Relaxed structures from a DFT study of these cases:
- B in place of one Si atom in the top plane of the Si-terminated tetragonal MoSi2(112) surface
- B in place of one Si atom 0.5 Å below the Si-terminated tetragonal MoSi2(112) surface
- B in place of one Si atom 2.5 Å below the Si-terminated tetragonal MoSi2(112) surface
- B in place of one Si atom 4.4 Å below the Si-terminated tetragonal MoSi2(112) surface

They can include metastable forms, forms that only their symmetry keeps from distorting, and reference structures, such as a clean host or a free molecule. Many lattices were held, and may come from another functional. Learned potentials proposed many of the starting structures, and made any amorphous part.

A slab (1 B, 20 Mo and 47 Si atoms), relaxed in rev-vdW-DF2 with the first 20 atoms held:
68
Lattice="9.0932 0 0 -4.5466 9.0856 0 0 0 24" pbc="T T F"
Si 2.273 3.452 5.5
Si 6.82 3.452 5.5
Si -2.273 7.995 5.5
Si 2.273 7.995 5.5
Si 0 2.289 6.172
Si 4.546 2.289 6.172
Si 0 6.832 6.172
Si 4.546 6.832 6.172
Mo 2.273 1.168 6.82
Mo 6.82 1.168 6.82
Mo -2.273 5.711 6.82
Mo 2.273 5.711 6.82
Si 0 0.047 7.468
Si 4.546 0.047 7.468
Si 0 4.59 7.468
Si 4.546 4.59 7.468
Si 2.273 3.426 8.141
Si 6.82 3.426 8.141
Si -2.273 7.969 8.141
Si 2.273 7.969 8.141
Mo 0 2.297 8.792
Mo 4.546 2.296 8.792
Mo 0 6.836 8.794
Mo 4.548 6.836 8.792
Si 2.272 1.162 9.401
Si 6.82 1.165 9.405
Si -2.273 5.704 9.405
Si 2.273 5.703 9.401
Si 4.543 0.007 10.094
Si 9.086 0.008 10.096
Si 0.005 4.555 10.114
Si 4.551 4.551 10.098
Mo 2.275 3.419 10.748
Mo 2.269 7.961 10.741
Mo 6.825 3.427 10.753
Mo -2.281 7.967 10.751
Si 0.003 2.306 11.428
Si 4.558 2.301 11.427
Si -0.006 6.837 11.427
Si 4.544 6.836 11.426
Si 2.263 1.131 12.067
Si 6.799 1.134 12.078
Si -2.254 5.697 12.096
Si 2.273 5.681 12.072
Mo 4.542 0.008 12.701
Mo 9.07 0.016 12.705
Mo -0.001 4.544 12.746
Mo 4.558 4.565 12.713
Si 2.453 3.368 13.274
Si 6.831 3.406 13.311
Si 2.255 7.927 13.303
Si -2.301 7.974 13.339
Si -0.138 2.171 14.134
Si -0.03 6.871 14.146
Si 4.535 6.832 14.194
Si 4.506 2.286 14.259
Mo 2.243 1.128 14.585
Mo -2.292 5.659 14.647
Mo 2.233 5.665 14.613
Mo 6.785 1.084 14.655
B 1.207 3.455 14.805
Si 4.502 0.003 15.316
Si 4.554 9.062 15.334
Si 4.42 4.608 15.374
Si -0.057 4.812 15.488
Si 6.462 3.323 15.747
Si -2.209 7.923 15.836
Si 2.342 7.857 15.785

A slab (1 B, 20 Mo and 47 Si atoms), relaxed in rev-vdW-DF2 with the first 20 atoms held:
68
Lattice="9.0932 0 0 -4.5466 9.0856 0 0 0 24" pbc="T T F"
Si 2.273 3.452 5.5
Si 6.82 3.452 5.5
Si -2.273 7.995 5.5
Si 2.273 7.995 5.5
Si 0 2.289 6.172
Si 4.546 2.289 6.172
Si 0 6.832 6.172
Si 4.546 6.832 6.172
Mo 2.273 1.168 6.82
Mo 6.82 1.168 6.82
Mo -2.273 5.711 6.82
Mo 2.273 5.711 6.82
Si 0 0.047 7.468
Si 4.546 0.047 7.468
Si 0 4.59 7.468
Si 4.546 4.59 7.468
Si 2.273 3.426 8.141
Si 6.82 3.426 8.141
Si -2.273 7.969 8.141
Si 2.273 7.969 8.141
Mo 0.002 2.295 8.793
Mo 4.547 2.297 8.792
Mo -0.001 6.836 8.792
Mo 4.547 6.836 8.794
Si 2.275 1.161 9.402
Si 6.821 1.165 9.405
Si -2.274 5.704 9.404
Si 2.273 5.703 9.401
Si 0.005 0.007 10.094
Si 4.555 0.008 10.096
Si -0.004 4.551 10.098
Si 4.542 4.555 10.113
Mo 2.271 3.419 10.748
Mo 2.278 7.961 10.741
Mo 6.815 3.427 10.752
Mo -2.265 7.967 10.751
Si -0.012 2.3 11.428
Si 4.543 2.306 11.428
Si 0.003 6.836 11.424
Si 4.553 6.838 11.429
Si 2.284 1.131 12.067
Si 6.841 1.134 12.078
Si -2.293 5.696 12.096
Si 2.275 5.681 12.071
Mo 0.005 0.008 12.701
Mo 4.57 0.016 12.706
Mo 4.547 4.544 12.746
Mo -0.012 4.567 12.714
Si 2.093 3.368 13.274
Si 6.807 3.406 13.309
Si 2.296 7.928 13.302
Si -2.245 7.975 13.339
Si 4.684 2.173 14.132
Si 4.574 6.874 14.149
Si 0.007 6.831 14.183
Si 0.041 2.289 14.261
Mo 2.301 1.128 14.585
Mo -2.256 5.659 14.647
Mo 2.312 5.664 14.613
Mo 6.854 1.084 14.654
B 3.342 3.457 14.802
Si 0.032 0.015 15.321
Si -0.026 9.068 15.333
Si 0.125 4.608 15.375
Si 4.6 4.815 15.487
Si 7.178 3.322 15.745
Si -2.393 7.921 15.834
Si 2.125 7.853 15.778

A slab (1 B, 20 Mo and 47 Si atoms), relaxed in rev-vdW-DF2 with the first 20 atoms held:
68
Lattice="9.0932 0 0 -4.5466 9.0856 0 0 0 24" pbc="T T F"
Si 2.273 3.452 5.5
Si 6.82 3.452 5.5
Si -2.273 7.995 5.5
Si 2.273 7.995 5.5
Si 0 2.289 6.172
Si 4.546 2.289 6.172
Si 0 6.832 6.172
Si 4.546 6.832 6.172
Mo 2.273 1.168 6.82
Mo 6.82 1.168 6.82
Mo -2.273 5.711 6.82
Mo 2.273 5.711 6.82
Si 0 0.047 7.468
Si 4.546 0.047 7.468
Si 0 4.59 7.468
Si 4.546 4.59 7.468
Si 2.273 3.426 8.141
Si 6.82 3.426 8.141
Si -2.273 7.969 8.141
Si 2.273 7.969 8.141
Mo 0 2.294 8.787
Mo 4.547 2.293 8.797
Mo 0 6.836 8.796
Mo 4.547 6.833 8.79
Si 2.275 1.162 9.403
Si 6.818 1.162 9.403
Si -2.273 5.704 9.404
Si 2.273 5.704 9.404
Si 0 0 10.095
Si 4.547 0.008 10.105
Si 4.547 4.549 10.099
Si 0 4.559 10.103
Mo -2.272 7.964 10.745
Mo 2.271 7.964 10.745
Mo 2.266 3.422 10.75
Mo 6.827 3.423 10.75
Si -0.001 2.301 11.391
Si 4.546 2.304 11.447
Si 4.547 6.828 11.417
Si 0 6.85 11.452
Si 2.285 1.134 12.082
Si 6.808 1.134 12.083
Si -2.243 5.686 12.081
Si 2.243 5.686 12.082
Mo 0 0 12.692
Mo 4.545 0.017 12.719
Mo -0.001 4.533 12.748
Mo 4.546 4.582 12.694
Si 2.412 3.387 13.293
Si 6.678 3.387 13.293
Si -2.267 7.948 13.319
Si 2.271 7.948 13.317
Si 0.001 2.168 13.95
Si -0.001 6.846 14.246
Si 4.543 6.83 14.209
Si 4.547 2.351 14.436
Mo 2.237 1.123 14.642
Mo 6.856 1.125 14.639
Mo -2.231 5.667 14.624
Mo 2.231 5.665 14.624
B 0 4.881 15.072
Si 4.533 0.04 15.326
Si 4.531 9.062 15.302
Si 4.546 4.618 15.366
Si -1.493 3.439 15.563
Si 1.502 3.439 15.569
Si -2.325 7.889 15.802
Si 2.2 7.896 15.799

A slab (1 B, 20 Mo and 47 Si atoms), relaxed in rev-vdW-DF2 with the first 20 atoms held:
68
Lattice="9.0932 0 0 -4.5466 9.0856 0 0 0 24" pbc="T T F"
Si 2.273 3.452 5.5
Si 6.82 3.452 5.5
Si -2.273 7.995 5.5
Si 2.273 7.995 5.5
Si 0 2.289 6.172
Si 4.546 2.289 6.172
Si 0 6.832 6.172
Si 4.546 6.832 6.172
Mo 2.273 1.168 6.82
Mo 6.82 1.168 6.82
Mo -2.273 5.711 6.82
Mo 2.273 5.711 6.82
Si 0 0.047 7.468
Si 4.546 0.047 7.468
Si 0 4.59 7.468
Si 4.546 4.59 7.468
Si 2.273 3.426 8.141
Si 6.82 3.426 8.141
Si -2.273 7.969 8.141
Si 2.273 7.969 8.141
Mo 0.001 2.292 8.79
Mo 4.547 2.292 8.79
Mo -0.004 6.839 8.791
Mo 4.552 6.839 8.791
Si 2.273 1.156 9.399
Si 6.82 1.165 9.405
Si -2.273 5.709 9.416
Si 2.274 5.706 9.4
Si -0.001 0.003 10.097
Si 4.548 0.003 10.096
Si -0.003 4.553 10.099
Si 4.551 4.554 10.101
Mo 2.273 3.423 10.725
Mo 6.819 3.425 10.743
Mo 2.273 7.964 10.739
Mo -2.273 7.969 10.787
Si -0.003 2.293 11.427
Si 4.551 2.294 11.427
Si -0.009 6.842 11.439
Si 4.558 6.841 11.438
Si 2.276 1.158 12.044
Si 6.82 1.132 12.073
Si -2.271 5.739 12.138
Si 2.27 5.679 12.067
Mo 0.021 -0.001 12.712
Mo 4.523 -0.001 12.713
Mo 0.006 4.547 12.699
Mo 4.54 4.552 12.701
B -2.268 8.332 13.069
Si 2.277 3.406 13.288
Si 6.821 3.37 13.286
Si 2.283 7.931 13.28
Si -0.007 2.293 14.197
Si 4.544 2.296 14.201
Si -0.065 6.81 14.165
Si 4.553 6.789 14.164
Mo 2.276 1.127 14.566
Mo 6.818 1.096 14.624
Mo -2.274 5.517 14.644
Mo 2.269 5.651 14.629
Si -2.407 7.83 15.187
Si 4.499 0.039 15.317
Si 9.067 0.04 15.321
Si -0.001 4.528 15.307
Si 4.499 4.521 15.313
Si 2.086 7.856 15.723
Si 2.176 3.318 15.775
Si 6.723 3.307 15.796

A slab (1 B, 20 Mo and 47 Si atoms), relaxed in rev-vdW-DF2 with the first 20 atoms held:
68
Lattice="9.0932 0 0 -4.5466 9.0856 0 0 0 24" pbc="T T F"
Si 2.273 3.452 5.5
Si 6.82 3.452 5.5
Si -2.273 7.995 5.5
Si 2.273 7.995 5.5
Si 0 2.289 6.172
Si 4.546 2.289 6.172
Si 0 6.832 6.172
Si 4.546 6.832 6.172
Mo 2.273 1.168 6.82
Mo 6.82 1.168 6.82
Mo -2.273 5.711 6.82
Mo 2.273 5.711 6.82
Si 0 0.047 7.468
Si 4.546 0.047 7.468
Si 0 4.59 7.468
Si 4.546 4.59 7.468
Si 2.273 3.426 8.141
Si 6.82 3.426 8.141
Si -2.273 7.969 8.141
Si 2.273 7.969 8.141
Mo -0.004 2.297 8.787
Mo 4.551 2.298 8.777
Mo 0.012 6.833 8.783
Mo 4.535 6.833 8.783
Si 2.273 1.157 9.407
Si 6.825 1.166 9.405
Si -2.272 5.701 9.403
Si 2.272 5.703 9.402
Si 0.008 0.01 10.108
Si 4.545 0.011 10.093
Si -0.003 4.559 10.102
Si 4.553 4.554 10.099
Mo 2.271 3.406 10.74
Mo 6.827 3.431 10.748
Mo -2.275 7.965 10.681
Mo 2.279 7.967 10.743
Si 0.015 2.286 11.419
Si 4.54 2.287 11.4
Si -0.054 6.877 11.431
Si 4.576 6.861 11.411
Si 2.259 5.682 12.049
Si 2.296 1.024 12.102
Si 6.803 1.146 12.077
Si -2.281 5.785 12.135
Mo 4.606 0.051 12.698
Mo -0.002 4.557 12.713
Mo 4.521 4.556 12.708
Mo -4.537 9.08 12.768
Si 2.274 3.369 13.267
Si 6.831 3.422 13.285
Si 2.249 7.948 13.294
Si 4.48 6.724 14.02
Si 0 6.812 14.029
Si 4.506 2.318 14.133
Si -0.031 2.304 14.156
B -3.126 8.038 14.266
Mo 2.257 1.084 14.631
Mo 6.83 1.121 14.638
Mo -2.314 5.647 14.642
Mo 2.242 5.648 14.625
Si 4.621 0.165 15.3
Si -0.071 4.59 15.314
Si 4.453 4.569 15.344
Si 0.016 0.154 15.475
Si 1.969 3.295 15.725
Si 6.526 3.34 15.742
Si -1.63 7.754 15.678
Si 2.544 7.849 15.742

A slab (1 B, 20 Mo and 47 Si atoms), relaxed in rev-vdW-DF2 with the first 20 atoms held:
68
Lattice="9.0932 0 0 -4.5466 9.0856 0 0 0 24" pbc="T T F"
Si 2.273 3.452 5.5
Si 6.82 3.452 5.5
Si -2.273 7.995 5.5
Si 2.273 7.995 5.5
Si 0 2.289 6.172
Si 4.546 2.289 6.172
Si 0 6.832 6.172
Si 4.546 6.832 6.172
Mo 2.273 1.168 6.82
Mo 6.82 1.168 6.82
Mo -2.273 5.711 6.82
Mo 2.273 5.711 6.82
Si 0 0.047 7.468
Si 4.546 0.047 7.468
Si 0 4.59 7.468
Si 4.546 4.59 7.468
Si 2.273 3.426 8.141
Si 6.82 3.426 8.141
Si -2.273 7.969 8.141
Si 2.273 7.969 8.141
Mo 0.005 2.291 8.803
Mo 4.551 2.292 8.8
Mo -0.002 6.844 8.802
Mo 4.547 6.835 8.788
Si 2.278 1.16 9.413
Si 6.817 1.155 9.397
Si -2.269 5.71 9.386
Si 2.259 5.702 9.398
Si 0.009 0.024 10.106
Si 4.518 0.016 10.119
Si 0.021 4.547 10.091
Si 4.551 4.532 10.083
Mo 6.831 3.422 10.74
Mo 2.266 7.978 10.75
Mo 2.283 3.424 10.751
Mo -2.282 7.948 10.788
Si 4.406 6.819 11.28
Si 0.026 2.291 11.447
Si 4.563 2.315 11.456
Si 0.014 6.879 11.457
Si -2.127 5.6 11.975
Si 2.3 1.131 12.112
Si 6.847 1.144 12.089
Si 2.267 5.688 12.107
Mo 4.568 0.028 12.738
Mo 0.029 4.564 12.704
Mo 4.554 4.602 12.688
Mo -4.515 9.073 12.718
B 5.635 6.884 12.864
Si 2.317 3.417 13.325
Si 6.831 3.406 13.323
Si 2.343 7.951 13.323
Si -2.087 8.076 13.8
Si -0.006 2.311 14.177
Si 4.573 2.304 14.202
Si -0.005 6.827 14.218
Mo -2.317 5.619 14.525
Mo 6.843 1.141 14.629
Mo 2.279 1.235 14.663
Mo 2.278 5.674 14.665
Si 4.524 6.932 14.707
Si 4.526 4.539 15.298
Si -0.077 4.574 15.305
Si 0.071 0.12 15.408
Si 4.439 0.123 15.422
Si 1.919 7.922 15.736
Si 2.119 3.416 15.832
Si 6.714 3.374 15.834

A slab (1 B, 20 Mo and 47 Si atoms), relaxed in rev-vdW-DF2 with the first 20 atoms held:
68
Lattice="9.0932 0 0 -4.5466 9.0856 0 0 0 24" pbc="T T F"
Si 2.273 3.452 5.5
Si 6.82 3.452 5.5
Si -2.273 7.995 5.5
Si 2.273 7.995 5.5
Si 0 2.289 6.172
Si 4.546 2.289 6.172
Si 0 6.832 6.172
Si 4.546 6.832 6.172
Mo 2.273 1.168 6.82
Mo 6.82 1.168 6.82
Mo -2.273 5.711 6.82
Mo 2.273 5.711 6.82
Si 0 0.047 7.468
Si 4.546 0.047 7.468
Si 0 4.59 7.468
Si 4.546 4.59 7.468
Si 2.273 3.426 8.141
Si 6.82 3.426 8.141
Si -2.273 7.969 8.141
Si 2.273 7.969 8.141
Mo 0 2.291 8.803
Mo 4.547 2.295 8.782
Mo 0 6.838 8.781
Mo 4.547 6.837 8.786
Si 2.271 1.162 9.397
Si 6.822 1.161 9.397
Si -2.268 5.701 9.4
Si 2.268 5.701 9.4
Si 4.547 0.012 10.096
Si 0 0.087 10.142
Si 0 4.506 10.112
Si 4.547 4.547 10.092
Mo 2.247 3.41 10.738
Mo 6.842 3.41 10.737
Mo -2.276 7.966 10.731
Mo 2.273 7.966 10.73
B 0.003 2.435 11.296
Si 4.549 2.297 11.419
Si 0.002 6.839 11.413
Si 4.549 6.849 11.406
Si 2.183 1.177 12.039
Si 6.905 1.175 12.037
Si -2.271 5.683 12.061
Si 2.271 5.684 12.061
Mo -0.004 0.013 12.703
Mo 4.544 0.024 12.694
Mo -0.002 4.529 12.687
Mo 4.544 4.56 12.699
Si 2.29 3.401 13.276
Si 6.826 3.4 13.276
Si -2.253 7.958 13.272
Si 2.266 7.958 13.274
Si -0.023 2.267 14.012
Si 4.522 2.279 14.161
Si -0.019 6.832 14.166
Si 4.521 6.848 14.156
Mo 2.27 1.108 14.611
Mo 6.818 1.11 14.609
Mo -2.28 5.654 14.611
Mo 2.271 5.655 14.613
Si 4.489 0.028 15.299
Si 9.035 0.066 15.303
Si -0.079 4.582 15.288
Si 4.477 4.582 15.304
Si 1.927 3.307 15.713
Si 6.545 3.318 15.725
Si -2.553 7.861 15.723
Si 2.047 7.868 15.736
